Relaxed structures from a DFT study of a neutral Zn atom on Ga's site in clean GaAs(001)-β2(2×4)

They can include metastable forms and reference structures, such as a clean host or a free molecule. Learned potentials proposed many of the starting structures, and made any amorphous part.

A slab (As88Ga75H24Zn, net moment 1 μB), relaxed in r2SCAN+rVV10 with the first 56 atoms held:
188
Lattice="15.9741 0 0 0 15.9741 0 0 0 27.5" pbc="T T F"
H 0.833 0 6
H 3.16 0 6
H 7.154 0 6
H 8.82 0 6
H 11.147 0 6
H 15.141 0 6
H 3.16 3.994 6
H 4.827 3.994 6
H 7.154 3.994 6
H 11.147 3.994 6
H 12.814 3.994 6
H 15.141 3.994 6
H 0.833 7.987 6
H 3.16 7.987 6
H 7.154 7.987 6
H 8.82 7.987 6
H 11.147 7.987 6
H 15.141 7.987 6
H 3.16 11.981 6
H 4.827 11.981 6
H 7.154 11.981 6
H 11.147 11.981 6
H 12.814 11.981 6
H 15.141 11.981 6
As 1.997 0 6.994
As 5.99 0 6.994
As 9.984 0 6.994
As 13.977 0 6.994
As 1.997 3.994 6.994
As 5.99 3.994 6.994
As 9.984 3.994 6.994
As 13.977 3.994 6.994
As 1.997 7.987 6.994
As 5.99 7.987 6.994
As 9.984 7.987 6.994
As 13.977 7.987 6.994
As 1.997 11.981 6.994
As 5.99 11.981 6.994
As 9.984 11.981 6.994
As 13.977 11.981 6.994
Ga 1.997 1.997 8.406
Ga 5.99 1.997 8.406
Ga 9.984 1.997 8.406
Ga 13.977 1.997 8.406
Ga 1.997 5.99 8.406
Ga 5.99 5.99 8.406
Ga 9.984 5.99 8.406
Ga 13.977 5.99 8.406
Ga 1.997 9.984 8.406
Ga 5.99 9.984 8.406
Ga 9.984 9.984 8.406
Ga 13.977 9.984 8.406
Ga 1.997 13.977 8.406
Ga 5.99 13.977 8.406
Ga 9.984 13.977 8.406
Ga 13.977 13.977 8.406
As 0.02 2.022 9.821
As 4.008 1.958 9.829
As 8.013 2.025 9.829
As 12 1.955 9.823
As 0.02 5.964 9.811
As 4.015 6.032 9.808
As 8.004 5.96 9.808
As 11.999 6.037 9.811
As 4.008 9.943 9.828
As 12.001 9.94 9.823
As 0.02 10.006 9.822
As 8.013 10.01 9.83
As 8.004 13.947 9.808
As 0.021 13.95 9.812
As 4.015 14.02 9.808
As 11.999 14.025 9.811
Ga 0.102 4 11.242
Ga 4.036 4.009 11.188
Ga 12.035 4.003 11.175
Ga 0.051 7.978 11.223
Ga 8.047 7.97 11.215
Ga 0.104 11.982 11.242
Ga 4.038 11.994 11.184
Ga 12.037 11.988 11.172
Ga 0.047 15.967 11.219
Ga 8.047 15.959 11.214
Ga 8.1 4.008 11.254
Ga 4.092 7.972 11.28
Ga 12.088 7.981 11.288
Ga 8.102 11.993 11.252
Ga 4.09 15.961 11.279
Ga 12.087 15.971 11.286
As 2.076 4.027 12.647
As 6.053 3.994 12.59
As 10.091 4.029 12.647
As 14.039 4.014 12.586
As 2.081 12.005 12.647
As 6.053 11.981 12.586
As 10.093 12.013 12.643
As 14.041 12.005 12.582
As 2.055 15.939 12.648
As 2.061 7.95 12.656
As 6.084 7.981 12.68
As 10.048 7.953 12.656
As 14.072 7.969 12.7
As 10.047 15.943 12.653
As 6.083 15.972 12.677
As 14.069 15.961 12.699
Ga 2.091 2.007 13.99
Ga 6.06 2.029 14.042
Ga 10.027 2.013 13.995
Ga 14.049 2.05 14.024
Ga 6.061 5.952 14.047
Ga 2.109 9.987 14.003
Ga 6.067 10.017 14.037
Ga 10.033 9.997 13.995
Ga 14.057 10.037 14.012
Ga 6.063 13.941 14.037
Ga 14.055 5.939 14.095
Ga 2.01 5.972 14.142
Ga 10.121 5.974 14.14
Ga 14.051 13.932 14.09
Ga 2.001 13.958 14.127
Ga 10.125 13.96 14.13
As 4.058 2.037 15.431
As 12.008 2.037 15.372
As 0.115 2.052 15.372
As 8.058 2.06 15.439
As 0.121 10.039 15.365
As 8.059 10.044 15.441
As 12.02 10.028 15.363
As 4.061 13.919 15.447
As 4.069 5.925 15.469
As 8.059 5.926 15.467
As 4.085 10.019 15.454
As 8.064 13.914 15.451
As 0.006 5.956 15.609
As 12.128 5.964 15.607
As 0.002 13.948 15.601
As 12.126 13.956 15.603
Ga 8.07 0.003 16.733
Ga 8.066 7.993 16.746
Ga 4.048 15.969 16.74
Ga 12.298 0.126 16.835
Ga 15.804 0.127 16.822
Ga 4.097 7.967 16.78
Ga 12.325 8.116 16.819
Ga 15.82 8.116 16.818
Ga 12.215 3.872 16.977
Ga 15.895 3.874 16.993
Ga 4.119 3.963 16.968
Ga 7.977 3.984 16.983
Ga 12.225 11.865 16.965
Ga 15.893 11.867 16.975
Ga 4.118 11.977 16.957
Ga 8.007 11.979 16.969
As 1.961 0.02 18.09
As 10.156 0.029 18.089
As 1.979 8.006 18.077
As 10.182 8.03 18.063
As 6.06 15.955 18.07
As 6.101 7.975 18.153
As 14.055 0.711 18.44
As 2.075 3.987 18.403
As 10.047 3.982 18.397
As 14.069 8.703 18.435
As 2.074 11.98 18.385
As 10.064 11.995 18.385
As 14.048 3.236 18.499
As 6.042 3.969 18.521
As 14.055 11.227 18.492
As 6.057 11.975 18.512
Ga 9.502 6.151 19.395
Ga 9.479 9.872 19.44
Ga 2.654 14.123 19.437
Ga 9.465 14.135 19.44
Ga 2.668 1.86 19.474
Ga 9.437 1.86 19.479
Ga 2.609 6.143 19.475
Ga 2.657 9.856 19.456
Ga 6.045 1.767 19.71
Zn 5.801 6.102 19.747
Ga 6.055 14.18 19.726
Ga 6.013 9.787 19.775
As 7.877 6.848 21.022
As 8.019 9.285 21.233
As 4.109 14.704 21.234
As 8.003 14.708 21.234
As 4.124 1.235 21.252
As 7.977 1.239 21.251
As 3.992 6.769 21.288
As 4.067 9.264 21.277

A slab (As88Ga75H24Zn, net moment 1 μB), relaxed in r2SCAN+rVV10 with the first 56 atoms held:
188
Lattice="15.9741 0 0 0 15.9741 0 0 0 27.5" pbc="T T F"
H 0.833 0 6
H 3.16 0 6
H 7.154 0 6
H 8.82 0 6
H 11.147 0 6
H 15.141 0 6
H 3.16 3.994 6
H 4.827 3.994 6
H 7.154 3.994 6
H 11.147 3.994 6
H 12.814 3.994 6
H 15.141 3.994 6
H 0.833 7.987 6
H 3.16 7.987 6
H 7.154 7.987 6
H 8.82 7.987 6
H 11.147 7.987 6
H 15.141 7.987 6
H 3.16 11.981 6
H 4.827 11.981 6
H 7.154 11.981 6
H 11.147 11.981 6
H 12.814 11.981 6
H 15.141 11.981 6
As 1.997 0 6.994
As 5.99 0 6.994
As 9.984 0 6.994
As 13.977 0 6.994
As 1.997 3.994 6.994
As 5.99 3.994 6.994
As 9.984 3.994 6.994
As 13.977 3.994 6.994
As 1.997 7.987 6.994
As 5.99 7.987 6.994
As 9.984 7.987 6.994
As 13.977 7.987 6.994
As 1.997 11.981 6.994
As 5.99 11.981 6.994
As 9.984 11.981 6.994
As 13.977 11.981 6.994
Ga 1.997 1.997 8.406
Ga 5.99 1.997 8.406
Ga 9.984 1.997 8.406
Ga 13.977 1.997 8.406
Ga 1.997 5.99 8.406
Ga 5.99 5.99 8.406
Ga 9.984 5.99 8.406
Ga 13.977 5.99 8.406
Ga 1.997 9.984 8.406
Ga 5.99 9.984 8.406
Ga 9.984 9.984 8.406
Ga 13.977 9.984 8.406
Ga 1.997 13.977 8.406
Ga 5.99 13.977 8.406
Ga 9.984 13.977 8.406
Ga 13.977 13.977 8.406
As 0.02 2.021 9.823
As 4.007 1.957 9.829
As 8.013 2.023 9.829
As 12.001 1.951 9.823
As 0.02 5.966 9.812
As 4.015 6.034 9.808
As 8.004 5.96 9.808
As 11.999 6.037 9.811
As 4.007 9.944 9.828
As 12 9.939 9.822
As 0.02 10.007 9.822
As 8.013 10.011 9.829
As 0.02 13.95 9.811
As 8.004 13.945 9.808
As 4.015 14.018 9.808
As 11.999 14.021 9.811
Ga 0.104 4.002 11.242
Ga 4.037 4.01 11.185
Ga 12.038 4.001 11.172
Ga 0.051 7.98 11.224
Ga 8.047 7.972 11.215
Ga 0.101 11.984 11.242
Ga 4.037 11.995 11.187
Ga 12.035 11.985 11.175
Ga 0.047 15.965 11.22
Ga 8.047 15.957 11.214
Ga 8.102 4.007 11.252
Ga 4.092 7.974 11.28
Ga 12.089 7.981 11.288
Ga 8.1 11.992 11.254
Ga 4.09 15.96 11.279
Ga 12.087 15.966 11.286
As 2.08 4.035 12.648
As 6.053 3.992 12.586
As 10.093 4.025 12.643
As 14.041 4.007 12.583
As 2.075 12.013 12.645
As 6.053 11.979 12.59
As 10.091 12.009 12.647
As 14.039 11.997 12.586
As 2.055 15.943 12.648
As 2.061 7.958 12.656
As 6.084 7.985 12.68
As 10.048 7.953 12.656
As 14.071 7.967 12.701
As 10.047 15.937 12.653
As 14.069 15.949 12.699
As 6.083 15.968 12.677
Ga 2.094 2.013 13.989
Ga 6.062 2.027 14.037
Ga 10.031 2.009 13.991
Ga 14.05 2.039 14.017
Ga 6.067 5.952 14.037
Ga 2.102 10 14.002
Ga 6.061 10.017 14.046
Ga 10.027 9.995 14.001
Ga 14.053 10.032 14.023
Ga 6.061 13.939 14.041
Ga 14.059 5.934 14.088
Ga 2.014 5.984 14.143
Ga 10.127 5.972 14.134
Ga 14.05 13.92 14.097
Ga 1.999 13.963 14.128
Ga 10.122 13.956 14.135
As 0.115 2.042 15.366
As 4.063 2.049 15.431
As 12.011 2.02 15.367
As 8.06 2.052 15.435
As 0.119 10.036 15.372
As 8.056 10.042 15.45
As 12.012 10.013 15.372
As 4.056 13.93 15.446
As 4.083 5.948 15.469
As 8.062 5.923 15.456
As 4.071 10.044 15.451
As 8.062 13.907 15.455
As 12.133 5.949 15.599
As 0.007 5.953 15.604
As 0.003 13.938 15.607
As 12.122 13.939 15.609
Ga 4.048 0.006 16.739
Ga 8.068 7.983 16.745
Ga 8.071 15.971 16.733
Ga 12.298 0.111 16.836
Ga 15.806 0.12 16.821
Ga 4.098 8.009 16.775
Ga 12.325 8.094 16.823
Ga 15.82 8.109 16.821
Ga 12.221 3.856 16.965
Ga 15.891 3.867 16.977
Ga 4.118 3.983 16.957
Ga 8.006 3.981 16.968
Ga 12.214 11.847 16.978
Ga 15.896 11.858 16.992
Ga 4.12 11.998 16.967
Ga 7.978 11.976 16.984
As 1.961 0.008 18.09
As 6.06 0.02 18.069
As 1.982 7.997 18.076
As 6.101 8.001 18.149
As 10.181 7.97 18.064
As 10.157 15.969 18.09
As 14.056 0.705 18.437
As 10.062 3.949 18.385
As 2.074 3.967 18.384
As 14.068 8.689 18.438
As 2.077 11.959 18.403
As 10.046 11.96 18.399
As 14.052 3.23 18.493
As 6.057 3.976 18.511
As 14.05 11.215 18.5
As 6.042 11.979 18.521
Ga 2.639 6.115 19.424
Ga 9.495 6.096 19.41
Ga 9.472 9.814 19.428
Ga 2.65 14.11 19.444
Ga 9.455 14.105 19.449
Ga 2.673 1.847 19.467
Ga 9.446 1.832 19.469
Ga 2.635 9.827 19.504
Ga 6.055 1.777 19.743
Ga 6.044 14.189 19.691
Ga 6.015 6.172 19.755
Zn 5.802 9.852 19.767
As 7.869 9.097 21.062
As 8.026 6.656 21.209
As 4.115 14.707 21.228
As 7.983 14.701 21.227
As 4.117 1.239 21.258
As 7.995 1.233 21.257
As 4.061 6.676 21.251
As 4.002 9.171 21.313

A slab (As88Ga75H24Zn, net moment 1 μB), relaxed in r2SCAN+rVV10 with the first 56 atoms held:
188
Lattice="15.9741 0 0 0 15.9741 0 0 0 27.5" pbc="T T F"
H 0.833 0 6
H 3.16 0 6
H 7.154 0 6
H 8.82 0 6
H 11.147 0 6
H 15.141 0 6
H 3.16 3.994 6
H 4.827 3.994 6
H 7.154 3.994 6
H 11.147 3.994 6
H 12.814 3.994 6
H 15.141 3.994 6
H 0.833 7.987 6
H 3.16 7.987 6
H 7.154 7.987 6
H 8.82 7.987 6
H 11.147 7.987 6
H 15.141 7.987 6
H 3.16 11.981 6
H 4.827 11.981 6
H 7.154 11.981 6
H 11.147 11.981 6
H 12.814 11.981 6
H 15.141 11.981 6
As 1.997 0 6.994
As 5.99 0 6.994
As 9.984 0 6.994
As 13.977 0 6.994
As 1.997 3.994 6.994
As 5.99 3.994 6.994
As 9.984 3.994 6.994
As 13.977 3.994 6.994
As 1.997 7.987 6.994
As 5.99 7.987 6.994
As 9.984 7.987 6.994
As 13.977 7.987 6.994
As 1.997 11.981 6.994
As 5.99 11.981 6.994
As 9.984 11.981 6.994
As 13.977 11.981 6.994
Ga 1.997 1.997 8.406
Ga 5.99 1.997 8.406
Ga 9.984 1.997 8.406
Ga 13.977 1.997 8.406
Ga 1.997 5.99 8.406
Ga 5.99 5.99 8.406
Ga 9.984 5.99 8.406
Ga 13.977 5.99 8.406
Ga 1.997 9.984 8.406
Ga 5.99 9.984 8.406
Ga 9.984 9.984 8.406
Ga 13.977 9.984 8.406
Ga 1.997 13.977 8.406
Ga 5.99 13.977 8.406
Ga 9.984 13.977 8.406
Ga 13.977 13.977 8.406
As 0.019 2.023 9.822
As 4.008 1.959 9.83
As 8.013 2.026 9.83
As 12 1.954 9.823
As 0.02 5.964 9.811
As 4.016 6.033 9.809
As 8.004 5.959 9.809
As 11.999 6.036 9.812
As 4.008 9.942 9.829
As 12 9.938 9.823
As 0.02 10.005 9.822
As 8.013 10.01 9.83
As 8.004 13.947 9.808
As 0.021 13.951 9.81
As 4.016 14.02 9.808
As 11.999 14.023 9.811
Ga 0.099 4 11.243
Ga 4.041 4.011 11.189
Ga 12.036 4.001 11.177
Ga 0.047 7.977 11.223
Ga 8.05 7.97 11.217
Ga 0.1 11.984 11.237
Ga 4.037 11.995 11.183
Ga 12.035 11.987 11.172
Ga 0.051 15.967 11.218
Ga 8.048 15.96 11.213
Ga 8.104 4.008 11.256
Ga 4.094 7.972 11.282
Ga 12.087 7.98 11.288
Ga 8.1 11.993 11.251
Ga 4.093 15.962 11.279
Ga 12.088 15.969 11.285
As 2.076 4.028 12.643
As 6.057 3.997 12.594
As 14.038 4.014 12.589
As 2.074 12.015 12.64
As 6.052 11.98 12.587
As 10.091 12.012 12.643
As 14.039 11.997 12.582
As 6.085 0 12.678
As 10.094 4.028 12.65
As 2.058 7.953 12.653
As 6.087 7.981 12.684
As 10.049 7.951 12.659
As 14.069 7.963 12.703
As 2.06 15.946 12.651
As 10.048 15.942 12.653
As 14.074 15.953 12.693
Ga 2.101 2.015 13.995
Ga 6.071 2.031 14.045
Ga 10.033 2.01 13.998
Ga 14.055 2.04 14.014
Ga 2.092 9.999 13.988
Ga 6.065 10.017 14.04
Ga 10.028 9.997 13.995
Ga 14.046 10.03 14.016
Ga 6.065 13.941 14.035
Ga 14.04 5.937 14.105
Ga 2.003 5.973 14.134
Ga 6.077 5.953 14.054
Ga 10.132 5.972 14.147
Ga 14.053 13.924 14.087
Ga 2.002 13.964 14.126
Ga 10.126 13.96 14.13
As 0.12 2.046 15.367
As 12.021 2.018 15.361
As 4.072 2.054 15.441
As 8.064 2.062 15.447
As 0.113 10.037 15.366
As 4.064 10.04 15.433
As 8.058 10.037 15.445
As 12.009 10.018 15.368
As 4.063 13.934 15.447
As 4.067 5.937 15.456
As 8.075 5.925 15.478
As 8.063 13.913 15.451
As 0.002 5.953 15.606
As 12.123 5.954 15.63
As 0.004 13.945 15.601
As 12.129 13.943 15.598
Ga 4.056 0.008 16.747
Ga 8.08 0.001 16.734
Ga 4.048 7.994 16.739
Ga 12.308 0.11 16.828
Ga 15.807 0.123 16.82
Ga 8.107 7.989 16.761
Ga 15.792 8.111 16.813
Ga 12.272 8.115 16.851
Ga 4.108 11.986 16.948
Ga 12.202 3.837 16.98
Ga 15.888 3.868 16.981
Ga 4.131 3.994 16.968
Ga 8.059 3.985 16.998
Ga 12.218 11.857 16.966
Ga 15.883 11.864 16.976
Ga 8.014 11.975 16.965
As 1.966 0.023 18.093
As 6.07 0.016 18.079
As 1.953 8.009 18.08
As 6.065 8.017 18.074
As 10.158 8.003 18.129
As 10.17 15.952 18.082
As 14.06 0.701 18.438
As 10.096 3.917 18.412
As 2.081 3.981 18.394
As 14.052 8.7 18.435
As 2.07 11.983 18.389
As 10.06 11.978 18.397
As 14.055 3.226 18.494
As 6.081 3.995 18.522
As 14.048 11.224 18.495
As 6.051 11.994 18.496
Zn 9.675 6.037 19.407
Ga 2.627 6.137 19.432
Ga 2.66 14.127 19.442
Ga 9.464 14.107 19.442
Ga 9.481 1.813 19.456
Ga 2.683 1.859 19.474
Ga 2.65 9.855 19.455
Ga 9.475 9.866 19.466
Ga 5.98 6.216 19.726
Ga 6.011 9.801 19.731
Ga 6.06 14.199 19.726
Ga 6.073 1.783 19.754
As 8.032 6.877 20.961
As 4.063 6.744 21.24
As 7.968 9.313 21.237
As 4.116 14.711 21.239
As 8.008 14.7 21.236
As 4.128 1.244 21.264
As 8.023 1.232 21.25
As 4.085 9.25 21.254

A slab (As88Ga75H24Zn, net moment 1 μB), relaxed in r2SCAN+rVV10 with the first 56 atoms held:
188
Lattice="15.9741 0 0 0 15.9741 0 0 0 27.5" pbc="T T F"
H 0.833 0 6
H 3.16 0 6
H 7.154 0 6
H 8.82 0 6
H 11.147 0 6
H 15.141 0 6
H 3.16 3.994 6
H 4.827 3.994 6
H 7.154 3.994 6
H 11.147 3.994 6
H 12.814 3.994 6
H 15.141 3.994 6
H 0.833 7.987 6
H 3.16 7.987 6
H 7.154 7.987 6
H 8.82 7.987 6
H 11.147 7.987 6
H 15.141 7.987 6
H 3.16 11.981 6
H 4.827 11.981 6
H 7.154 11.981 6
H 11.147 11.981 6
H 12.814 11.981 6
H 15.141 11.981 6
As 1.997 0 6.994
As 5.99 0 6.994
As 9.984 0 6.994
As 13.977 0 6.994
As 1.997 3.994 6.994
As 5.99 3.994 6.994
As 9.984 3.994 6.994
As 13.977 3.994 6.994
As 1.997 7.987 6.994
As 5.99 7.987 6.994
As 9.984 7.987 6.994
As 13.977 7.987 6.994
As 1.997 11.981 6.994
As 5.99 11.981 6.994
As 9.984 11.981 6.994
As 13.977 11.981 6.994
Ga 1.997 1.997 8.406
Ga 5.99 1.997 8.406
Ga 9.984 1.997 8.406
Ga 13.977 1.997 8.406
Ga 1.997 5.99 8.406
Ga 5.99 5.99 8.406
Ga 9.984 5.99 8.406
Ga 13.977 5.99 8.406
Ga 1.997 9.984 8.406
Ga 5.99 9.984 8.406
Ga 9.984 9.984 8.406
Ga 13.977 9.984 8.406
Ga 1.997 13.977 8.406
Ga 5.99 13.977 8.406
Ga 9.984 13.977 8.406
Ga 13.977 13.977 8.406
As 0.02 2.021 9.821
As 4.008 1.956 9.829
As 8.013 2.024 9.829
As 12 1.953 9.822
As 0.02 5.966 9.811
As 4.016 6.034 9.809
As 8.004 5.961 9.809
As 11.999 6.038 9.812
As 4.008 9.943 9.829
As 12 9.94 9.823
As 0.02 10.008 9.822
As 8.013 10.011 9.83
As 0.02 13.949 9.811
As 8.004 13.945 9.809
As 4.016 14.017 9.809
As 11.999 14.022 9.812
Ga 0.099 4 11.238
Ga 4.037 4.009 11.184
Ga 12.036 4.002 11.173
Ga 0.047 7.981 11.223
Ga 8.05 7.972 11.217
Ga 0.099 11.983 11.243
Ga 4.04 11.993 11.188
Ga 12.036 11.987 11.176
Ga 0.052 15.965 11.217
Ga 8.049 15.957 11.213
Ga 8.101 4.007 11.251
Ga 4.094 7.974 11.282
Ga 12.088 7.982 11.288
Ga 8.104 11.992 11.255
Ga 4.093 15.958 11.279
Ga 12.089 15.968 11.285
As 2.074 4.024 12.641
As 6.053 3.993 12.586
As 10.091 4.028 12.644
As 14.04 4.015 12.583
As 2.076 12.011 12.643
As 6.057 11.976 12.594
As 10.093 12.011 12.649
As 14.038 11.997 12.589
As 2.059 7.954 12.653
As 6.087 7.986 12.684
As 10.049 7.957 12.659
As 14.068 7.973 12.703
As 2.06 15.936 12.652
As 10.048 15.94 12.652
As 6.086 15.966 12.679
As 14.075 15.959 12.693
Ga 2.095 2.007 13.988
Ga 6.065 2.027 14.035
Ga 10.033 2.011 13.99
Ga 14.054 2.047 14.014
Ga 6.066 5.951 14.039
Ga 2.096 9.998 13.994
Ga 10.037 9.998 14.006
Ga 14.04 10.034 14.033
Ga 6.072 13.936 14.045
Ga 14.046 5.941 14.092
Ga 1.998 5.971 14.127
Ga 10.123 5.973 14.135
Ga 6.076 10.016 14.054
Ga 14.057 13.932 14.086
Ga 2.008 13.955 14.134
Ga 10.127 13.961 14.135
As 0.118 2.043 15.367
As 4.066 2.034 15.432
As 12.016 2.037 15.362
As 8.06 2.055 15.435
As 4.061 5.927 15.447
As 0.116 10.033 15.37
As 4.069 10.03 15.441
As 12.007 10.026 15.394
As 8.062 5.932 15.46
As 8.071 10.045 15.461
As 4.07 13.913 15.457
As 8.068 13.905 15.462
As 0 5.953 15.603
As 12.122 5.964 15.607
As 0.007 13.941 15.604
As 12.136 13.96 15.593
Ga 8.079 0 16.733
Ga 4.047 7.98 16.739
Ga 4.056 15.966 16.747
Ga 12.305 0.126 16.822
Ga 15.806 0.12 16.822
Ga 8.103 7.989 16.759
Ga 15.789 8.109 16.817
Ga 4.109 3.974 16.947
Ga 12.271 8.103 16.857
Ga 12.218 3.868 16.968
Ga 15.885 3.868 16.976
Ga 8.014 3.986 16.964
Ga 12.207 11.888 16.981
Ga 15.887 11.859 16.981
Ga 4.132 11.966 16.969
Ga 8.063 11.976 17
As 1.965 0.003 18.094
As 10.168 0.047 18.08
As 1.953 7.991 18.081
As 6.063 7.959 18.073
As 10.153 8.001 18.13
As 6.07 15.961 18.078
As 14.056 0.708 18.435
As 2.073 3.964 18.389
As 10.06 3.968 18.396
As 14.051 8.701 18.439
As 2.082 11.964 18.395
As 10.101 12.029 18.413
As 14.049 3.233 18.494
As 6.052 3.957 18.494
As 14.05 11.228 18.493
As 6.083 11.955 18.522
Ga 2.633 6.114 19.427
Ga 9.495 6.104 19.436
Ga 2.668 14.109 19.445
Ga 9.502 14.154 19.426
Ga 2.679 1.842 19.471
Ga 9.447 1.861 19.47
Ga 2.648 9.831 19.463
Zn 9.659 9.937 19.452
Ga 6.061 1.76 19.742
Ga 6.013 6.156 19.711
Ga 5.987 9.74 19.744
Ga 6.076 14.174 19.736
As 8.029 9.07 20.993
As 7.977 6.63 21.21
As 4.081 6.691 21.23
As 4.123 14.699 21.24
As 8.034 14.711 21.225
As 4.125 1.232 21.262
As 8.003 1.242 21.258
As 4.077 9.197 21.265

A slab (As88Ga75H24Zn, net moment 1 μB), relaxed in r2SCAN+rVV10 with the first 56 atoms held:
188
Lattice="15.9741 0 0 0 15.9741 0 0 0 27.5" pbc="T T F"
H 0.833 0 6
H 3.16 0 6
H 7.154 0 6
H 8.82 0 6
H 11.147 0 6
H 15.141 0 6
H 3.16 3.994 6
H 4.827 3.994 6
H 7.154 3.994 6
H 11.147 3.994 6
H 12.814 3.994 6
H 15.141 3.994 6
H 0.833 7.987 6
H 3.16 7.987 6
H 7.154 7.987 6
H 8.82 7.987 6
H 11.147 7.987 6
H 15.141 7.987 6
H 3.16 11.981 6
H 4.827 11.981 6
H 7.154 11.981 6
H 11.147 11.981 6
H 12.814 11.981 6
H 15.141 11.981 6
As 1.997 0 6.994
As 5.99 0 6.994
As 9.984 0 6.994
As 13.977 0 6.994
As 1.997 3.994 6.994
As 5.99 3.994 6.994
As 9.984 3.994 6.994
As 13.977 3.994 6.994
As 1.997 7.987 6.994
As 5.99 7.987 6.994
As 9.984 7.987 6.994
As 13.977 7.987 6.994
As 1.997 11.981 6.994
As 5.99 11.981 6.994
As 9.984 11.981 6.994
As 13.977 11.981 6.994
Ga 1.997 1.997 8.406
Ga 5.99 1.997 8.406
Ga 9.984 1.997 8.406
Ga 13.977 1.997 8.406
Ga 1.997 5.99 8.406
Ga 5.99 5.99 8.406
Ga 9.984 5.99 8.406
Ga 13.977 5.99 8.406
Ga 1.997 9.984 8.406
Ga 5.99 9.984 8.406
Ga 9.984 9.984 8.406
Ga 13.977 9.984 8.406
Ga 1.997 13.977 8.406
Ga 5.99 13.977 8.406
Ga 9.984 13.977 8.406
Ga 13.977 13.977 8.406
As 0.019 2.016 9.819
As 4.007 1.962 9.825
As 8.012 2.02 9.825
As 12.001 1.956 9.818
As 0.019 5.971 9.808
As 4.015 6.031 9.805
As 8.003 5.967 9.806
As 11.999 6.036 9.809
As 4.007 9.945 9.826
As 12 9.94 9.82
As 0.018 10.002 9.819
As 8.013 10.004 9.827
As 0.019 13.958 9.809
As 4.015 14.014 9.804
As 8.003 13.952 9.805
As 12 14.021 9.808
Ga 0.082 4.001 11.238
Ga 4.031 4.011 11.191
Ga 12.026 4.001 11.176
Ga 0.04 7.98 11.233
Ga 8.041 7.971 11.231
Ga 0.083 11.984 11.238
Ga 4.033 11.993 11.189
Ga 12.028 11.987 11.176
Ga 0.038 15.968 11.23
Ga 8.039 15.959 11.22
Ga 8.085 4.009 11.25
Ga 4.087 7.973 11.285
Ga 12.068 7.982 11.294
Ga 8.085 11.991 11.251
Ga 4.077 15.961 11.275
Ga 12.076 15.969 11.284
As 2.062 4.03 12.633
As 6.043 3.998 12.586
As 10.081 4.028 12.632
As 14.028 4.015 12.585
As 2.064 12.013 12.631
As 6.044 11.974 12.587
As 10.083 12.01 12.632
As 14.029 11.997 12.585
As 2.049 15.943 12.649
As 2.052 7.955 12.651
As 6.076 7.983 12.684
As 10.038 7.955 12.666
As 14.056 7.969 12.699
As 10.04 15.942 12.65
As 6.069 15.97 12.67
As 14.056 15.957 12.698
Ga 2.084 2.016 13.99
Ga 6.053 2.031 14.035
Ga 10.013 2.015 13.989
Ga 14.033 2.048 14.024
Ga 2.093 10.001 13.994
Ga 9.991 10.006 14.014
Ga 14.031 10.031 14.031
Ga 6.055 13.937 14.035
Ga 14.032 5.94 14.102
Ga 1.998 5.975 14.137
Ga 6.085 5.95 14.062
Ga 6.083 10.017 14.062
Ga 14.035 13.924 14.095
Ga 1.992 13.958 14.128
Ga 10.108 13.954 14.128
Ga 10.083 5.964 14.152
As 4.053 2.05 15.428
As 11.993 2.039 15.366
As 0.103 2.051 15.363
As 8.046 2.053 15.431
As 4.06 5.942 15.446
As 0.109 10.038 15.358
As 4.062 10.024 15.43
As 11.992 10.013 15.371
As 4.052 13.918 15.443
As 8.05 13.914 15.447
As 8.055 5.954 15.48
As 8.053 10.011 15.462
As 12.106 5.965 15.604
As 15.968 5.959 15.6
As 12.108 13.941 15.6
As 15.967 13.943 15.596
Ga 4.04 0.001 16.732
Ga 8.062 0 16.724
Ga 12.274 0.117 16.823
Ga 15.796 0.124 16.815
Ga 4.06 7.988 16.77
Zn 8.114 7.987 16.788
Ga 15.806 8.117 16.819
Ga 7.995 4.002 16.943
Ga 12.291 8.105 16.857
Ga 7.997 11.955 16.942
Ga 12.182 3.876 16.98
Ga 15.881 3.876 16.983
Ga 4.11 3.995 16.953
Ga 12.185 11.848 16.981
Ga 15.882 11.86 16.98
Ga 4.111 11.965 16.952
As 1.952 0.012 18.079
As 6.051 0 18.063
As 10.143 0.011 18.082
As 1.953 7.997 18.081
As 6.072 7.987 18.055
As 10.198 7.997 18.12
As 14.038 0.707 18.421
As 2.066 3.983 18.387
As 10.028 3.988 18.391
As 14.068 8.704 18.432
As 2.067 11.961 18.384
As 10.03 11.954 18.391
As 14.032 3.232 18.484
As 6.048 3.995 18.498
As 14.041 11.23 18.489
As 6.05 11.953 18.497
Ga 2.628 6.133 19.449
Ga 9.463 6.153 19.436
Ga 2.643 14.111 19.427
Ga 9.451 14.104 19.423
Ga 2.661 1.856 19.458
Ga 9.433 1.86 19.453
Ga 2.644 9.832 19.476
Ga 9.444 9.81 19.465
Ga 6.045 1.784 19.721
Ga 6.009 6.227 19.718
Ga 6.005 9.729 19.736
Ga 6.045 14.172 19.703
As 4.109 1.236 21.242
As 7.982 1.236 21.236
As 7.968 6.717 21.216
As 7.957 9.223 21.238
As 4.101 14.703 21.217
As 7.991 14.703 21.212
As 4.06 6.72 21.257
As 4.064 9.222 21.28
